Relaxed structures: Pmc21 AlInN2(110) [wurtzite (10-10)] on Fm-3m RbF(100)

3 cells of AlInN2(110) on 7 of RbF(100), with [1-1-1] along [01-3]; the film is strained by +3.6% and −1.2% in the plane and −0.7% along its normal. The learned potential PET-MAD placed the film on the substrate, for up to three pairs of terminations. DFT then relaxed up to 6 Å on each side of the interface, with the rest of the substrate held and the rest of the film rigid, and the same atoms of each slab alone.

The interface (42 Al, 49 F, 42 In, 84 N and 49 Rb atoms), relaxed in r2SCAN+rVV10:
266
Lattice="3.9514 7.9028 0 -11.8542 3.9514 0 0 0 50.4" pbc="T T F"
Rb 0 0.001 6.505
Rb -7.903 3.952 6.505
Rb -3.951 3.952 6.505
Rb 0 3.952 6.505
Rb -7.903 7.904 6.505
Rb -3.951 7.904 6.505
Rb 0 7.904 6.505
F -5.927 1.975 6.559
F -1.976 1.975 6.559
F -9.879 5.926 6.559
F -5.927 5.926 6.559
F -1.976 5.926 6.559
F 1.975 5.926 6.559
F -5.927 9.878 6.559
F 0.001 0.005 9.28
Rb -5.917 1.984 9.31
Rb -1.966 1.984 9.31
F -7.902 3.956 9.28
F -3.951 3.956 9.28
F 0.001 3.956 9.28
Rb -9.869 5.936 9.31
Rb -5.917 5.936 9.31
Rb -1.966 5.936 9.31
Rb 1.985 5.936 9.31
F -7.902 7.907 9.28
F -3.951 7.907 9.28
F 0.001 7.907 9.28
Rb -5.917 9.887 9.31
Rb 0 0 12.105
F -5.927 1.976 12.105
F -1.976 1.976 12.105
Rb -7.903 3.951 12.105
Rb -3.951 3.951 12.105
Rb 0 3.951 12.105
F -9.879 5.927 12.105
F -5.927 5.927 12.105
F -1.976 5.927 12.105
F 1.976 5.927 12.105
Rb -7.903 7.903 12.105
Rb -3.951 7.903 12.105
Rb 0 7.903 12.105
F -5.927 9.879 12.105
F 0 0 14.899
Rb -5.927 1.976 14.899
Rb -1.976 1.976 14.899
F -7.903 3.951 14.899
F -3.951 3.951 14.899
F 0 3.951 14.899
Rb -9.879 5.927 14.899
Rb -5.927 5.927 14.899
Rb -1.976 5.927 14.899
Rb 1.976 5.927 14.899
F -7.903 7.903 14.899
F -3.951 7.903 14.899
F 0 7.903 14.899
Rb -5.927 9.879 14.899
Rb 0 0 17.694
F -5.927 1.976 17.694
F -1.976 1.976 17.694
Rb -7.903 3.951 17.694
Rb -3.951 3.951 17.694
Rb 0 3.951 17.694
F -9.879 5.927 17.694
F -5.927 5.927 17.694
F -1.976 5.927 17.694
F 1.976 5.927 17.694
Rb -7.903 7.903 17.694
Rb -3.951 7.903 17.694
Rb 0 7.903 17.694
F -5.927 9.879 17.694
Rb -1.983 2.001 20.383
F 0.024 3.903 20.409
Rb -1.954 5.948 20.437
Rb 1.926 5.92 20.373
F -0.018 7.974 20.427
Rb -5.885 2.009 20.528
F -4.003 4.003 20.497
Rb -9.926 5.902 20.544
Rb -5.96 9.829 20.502
F -7.843 11.789 20.471
F -7.895 7.833 20.576
F -3.965 7.987 20.598
F -7.938 3.923 20.73
Rb -5.896 5.936 20.754
F -1.911 1.982 22.922
F 1.779 5.636 22.908
F -1.733 6.317 22.985
Rb -0.163 3.911 23.28
Rb 3.573 7.483 23.346
Rb 0.303 7.979 23.316
Rb -3.449 4.355 23.637
Rb -8.295 7.678 23.594
Rb -3.709 8.043 23.647
Rb -8.185 3.936 23.793
F -5.784 6.167 23.864
F -10.539 5.499 24.101
F -6.113 9.5 24.424
F -4.976 2.385 24.475
N -7.228 2.575 26.115
N -1.862 3.922 26.089
In -11.237 4.903 26.133
In -6.022 6.098 26.086
N 2.565 8.16 26.098
N -8.473 9.177 26.057
Al -6.675 9.483 26.148
Al -5.423 2.761 26.165
N -8.038 5.514 26.187
N -2.892 6.829 26.184
In -0.919 7.396 26.365
Al -0.176 4.203 26.594
N -4.8 4.471 26.763
N -6.121 11.164 26.836
In -2.339 1.972 26.875
N 0.474 5.903 26.882
Al 2.34 6.484 26.917
Al -8.244 3.836 27.019
Al -3.001 5.116 26.966
In -8.878 7.306 26.971
N -5.821 8.038 27.047
In -3.739 8.629 27.02
N -0.511 9.337 27.117
N 0.854 2.806 27.152
In -5.648 4.491 28.831
N -1.588 2.262 28.941
N -7.751 3.857 28.895
N -2.48 5.178 28.862
N 2.776 6.497 28.851
Al -6.328 7.854 28.917
In -6.968 11.078 28.853
Al 0.274 2.567 28.978
In -0.372 5.853 28.986
N -8.175 7.528 28.998
N -2.901 8.837 29.002
Al -1.049 9.195 28.962
N -4.494 2.938 29.733
N 0.776 4.239 29.741
N -5.811 9.501 29.723
Al -2.677 3.51 29.819
In -8.61 5.605 29.828
In -3.365 6.915 29.831
In 1.947 8.249 29.811
Al -9.257 8.796 29.826
Al -4.001 10.101 29.841
N -10.748 5.088 29.901
N -5.49 6.409 29.872
N -0.201 7.766 29.913
In -5.319 2.877 31.715
N -2.165 3.561 31.679
In -0.051 4.194 31.715
Al -11.266 4.922 31.744
Al -5.998 6.239 31.744
Al -0.729 7.557 31.744
N -8.75 8.83 31.679
In -6.636 9.462 31.715
N -3.482 10.147 31.679
N -1.276 0.621 31.817
N -7.862 5.889 31.817
N -2.593 7.206 31.817
N 1.086 2.606 32.575
N -5.5 7.875 32.575
N -0.232 9.192 32.575
Al -2.373 1.891 32.66
N -10.431 3.49 32.728
In -8.295 3.968 32.68
N -5.162 4.808 32.728
In -3.026 5.285 32.68
N 0.106 6.125 32.728
In 2.243 6.602 32.68
Al -8.958 7.16 32.66
Al -3.69 8.477 32.66
N -1.841 1.943 34.514
N -8.427 7.212 34.514
N -3.158 8.529 34.514
In 0.273 2.576 34.55
Al -5.674 4.622 34.579
Al -0.406 5.939 34.579
In -6.313 7.845 34.55
In -1.044 9.162 34.55
Al -6.991 11.207 34.579
N -7.538 4.272 34.652
N -2.27 5.589 34.652
N 2.999 6.906 34.652
N -10.445 4.94 35.41
N -5.177 6.257 35.41
N 0.092 7.574 35.41
In -2.702 3.667 35.515
Al -8.635 5.542 35.495
Al -3.366 6.859 35.495
Al 1.902 8.176 35.495
In -9.288 8.936 35.515
In -4.02 10.253 35.515
N -4.839 3.19 35.563
N 0.43 4.507 35.563
N -6.156 9.776 35.563
N -8.103 5.594 37.349
N -2.835 6.912 37.349
N 2.434 8.229 37.349
Al -5.351 3.004 37.414
Al -0.082 4.321 37.414
In -11.258 4.91 37.385
In -5.989 6.227 37.385
In -0.721 7.544 37.385
Al -6.668 9.59 37.414
N -7.215 2.654 37.486
N -1.946 3.971 37.486
N -8.532 9.24 37.486
N -4.853 4.639 38.245
N 0.416 5.956 38.245
N -6.17 11.225 38.245
In -2.379 2.05 38.35
Al -8.311 3.924 38.329
Al -3.043 5.241 38.329
Al 2.226 6.559 38.329
In -8.965 7.318 38.35
In -3.696 8.635 38.35
N -4.515 1.572 38.398
N 0.753 2.889 38.398
N -5.832 8.158 38.398
Al 0.262 2.711 40.248
N -7.764 3.974 40.18
In -5.642 4.601 40.245
N -2.495 5.292 40.18
In -0.374 5.918 40.245
N 2.774 6.609 40.18
Al -6.324 7.98 40.248
Al -1.055 9.297 40.248
In -6.959 11.187 40.245
N -1.606 2.337 40.324
N -8.191 7.606 40.324
N -2.923 8.923 40.324
N -4.507 3.016 41.089
Al -2.716 3.626 41.114
N 0.761 4.333 41.089
In -8.648 5.677 41.13
In -3.38 6.994 41.13
In 1.889 8.311 41.13
Al -9.301 8.895 41.114
N -5.824 9.601 41.089
Al -4.033 10.212 41.114
N -10.782 5.224 41.201
N -5.513 6.541 41.201
N -0.245 7.858 41.201
N -2.122 3.692 42.99
N -8.707 8.961 42.99
N -3.439 10.278 42.99
Al -11.23 5.056 43.12
Al -5.962 6.373 43.12
Al -0.693 7.69 43.12
N -1.242 0.71 43.193
In -5.281 2.955 43.157
In -0.012 4.272 43.157
N -7.828 5.979 43.193
N -2.559 7.296 43.193
In -6.598 9.54 43.157
Al -2.483 1.985 43.618
Al -9.069 7.253 43.618
Al -3.801 8.57 43.618
N -4.127 1.387 43.895
N 1.142 2.704 43.895
N -10.402 3.596 43.889
In -8.413 4.05 43.859
N -5.133 4.913 43.889
In -3.145 5.367 43.859
N 0.135 6.231 43.889
In 2.124 6.684 43.859
N -5.444 7.973 43.895

The strained slab of Pmc21 AlInN2(110) [wurtzite (10-10)] alone (42 Al, 42 In and 84 N atoms), relaxed in r2SCAN+rVV10:
168
Lattice="3.9514 7.9028 0 -11.8542 3.9514 0 0 0 32" pbc="T T F"
N -7.14 2.596 7.108
N -1.872 3.914 7.108
N -8.457 9.182 7.108
In -11.337 4.784 7.18
N -8.035 5.525 7.205
In -6.069 6.101 7.18
N -2.767 6.842 7.205
In -0.8 7.418 7.18
N 2.502 8.159 7.205
Al -5.427 2.866 7.427
Al -0.159 4.183 7.427
Al -6.744 9.452 7.427
N -4.785 4.551 7.843
N 0.483 5.868 7.843
N -6.102 11.136 7.843
In -2.338 2.024 7.885
Al -8.227 3.828 7.924
Al -2.958 5.145 7.924
Al 2.31 6.462 7.924
In -8.923 7.293 7.884
In -3.655 8.61 7.885
N 0.833 2.763 8.069
N -5.753 8.032 8.07
N -0.485 9.349 8.07
Al 0.261 2.583 9.936
N -7.76 3.863 9.858
In -5.663 4.518 9.903
N -2.492 5.181 9.858
In -0.394 5.835 9.903
N 2.777 6.498 9.858
Al -6.325 7.852 9.936
Al -1.056 9.169 9.936
In -6.98 11.104 9.903
N -1.59 2.262 9.951
N -8.175 7.531 9.951
N -2.907 8.848 9.951
N -4.498 2.924 10.709
N 0.771 4.241 10.709
N -5.815 9.509 10.709
Al -2.679 3.518 10.8
In -8.613 5.616 10.791
In -3.344 6.933 10.791
In 1.924 8.25 10.791
Al -9.264 8.787 10.8
Al -3.996 10.104 10.8
N -10.75 5.112 10.88
N -5.482 6.429 10.88
N -0.213 7.746 10.88
In -5.327 2.881 12.693
N -2.172 3.565 12.657
In -0.058 4.198 12.693
Al -11.274 4.926 12.723
Al -6.005 6.244 12.723
Al -0.737 7.561 12.723
N -8.758 8.834 12.657
In -6.644 9.466 12.693
N -3.489 10.151 12.657
N -1.284 0.625 12.795
N -7.869 5.893 12.795
N -2.601 7.21 12.795
Al -2.38 1.895 13.638
N 1.078 2.61 13.553
Al -8.966 7.164 13.638
N -5.508 7.879 13.553
Al -3.697 8.481 13.638
N -0.239 9.196 13.553
N -10.438 3.494 13.707
In -8.302 3.972 13.658
N -5.17 4.812 13.707
In -3.034 5.289 13.658
N 0.099 6.129 13.707
In 2.235 6.606 13.658
N -1.849 1.948 15.492
In 0.265 2.58 15.528
N -8.434 7.216 15.492
In -6.32 7.849 15.528
N -3.166 8.533 15.492
In -1.052 9.166 15.528
N -7.546 4.276 15.63
Al -5.682 4.626 15.557
N -2.277 5.593 15.63
Al -0.413 5.943 15.557
N 2.991 6.91 15.63
Al -6.999 11.212 15.557
N -10.453 4.944 16.388
N -5.184 6.261 16.388
N 0.085 7.578 16.388
N -4.846 3.194 16.541
In -2.71 3.671 16.493
N 0.422 4.511 16.541
Al -8.642 5.546 16.473
Al -3.374 6.863 16.473
Al 1.895 8.181 16.473
In -9.296 8.94 16.493
N -6.163 9.78 16.541
In -4.027 10.257 16.493
N -8.111 5.598 18.327
N -2.842 6.916 18.327
N 2.426 8.233 18.327
Al -5.358 3.008 18.392
Al -0.09 4.325 18.392
In -11.265 4.914 18.363
In -5.997 6.231 18.363
In -0.728 7.548 18.363
Al -6.675 9.594 18.392
N -7.222 2.658 18.465
N -1.954 3.975 18.465
N -8.54 9.244 18.465
N -4.86 4.643 19.223
N 0.408 5.96 19.223
N -6.178 11.229 19.223
In -2.386 2.054 19.328
Al -8.319 3.929 19.308
Al -3.05 5.246 19.308
Al 2.218 6.563 19.308
In -8.972 7.322 19.328
In -3.704 8.639 19.328
N -4.523 1.576 19.376
N 0.746 2.893 19.376
N -5.84 8.162 19.376
Al 0.254 2.715 21.227
N -7.771 3.979 21.159
In -5.65 4.605 21.223
N -2.503 5.296 21.159
In -0.381 5.922 21.223
N 2.766 6.613 21.159
Al -6.331 7.984 21.227
Al -1.063 9.301 21.227
In -6.967 11.191 21.223
N -1.613 2.341 21.302
N -8.199 7.61 21.302
N -2.93 8.927 21.302
N -4.515 3.02 22.068
Al -2.723 3.63 22.092
N 0.754 4.337 22.068
In -8.656 5.681 22.108
In -3.387 6.998 22.108
In 1.882 8.316 22.108
Al -9.309 8.899 22.092
N -5.832 9.605 22.068
Al -4.04 10.216 22.092
N -10.789 5.228 22.18
N -5.521 6.545 22.18
N -0.252 7.862 22.18
N -2.129 3.696 23.968
N -8.715 8.965 23.968
N -3.446 10.282 23.968
In -5.288 2.959 24.135
In -0.02 4.276 24.135
Al -11.238 5.06 24.098
Al -5.969 6.378 24.098
Al -0.701 7.695 24.098
In -6.605 9.544 24.135
N -1.25 0.714 24.172
N -7.835 5.983 24.172
N -2.567 7.3 24.172
Al -2.491 1.989 24.597
Al -9.077 7.257 24.597
Al -3.808 8.575 24.597
In -8.421 4.054 24.837
In -3.152 5.371 24.837
In 2.116 6.688 24.837
N -4.134 1.391 24.874
N 1.135 2.708 24.874
N -10.409 3.6 24.867
N -5.141 4.918 24.867
N 0.128 6.235 24.867
N -5.451 7.977 24.874
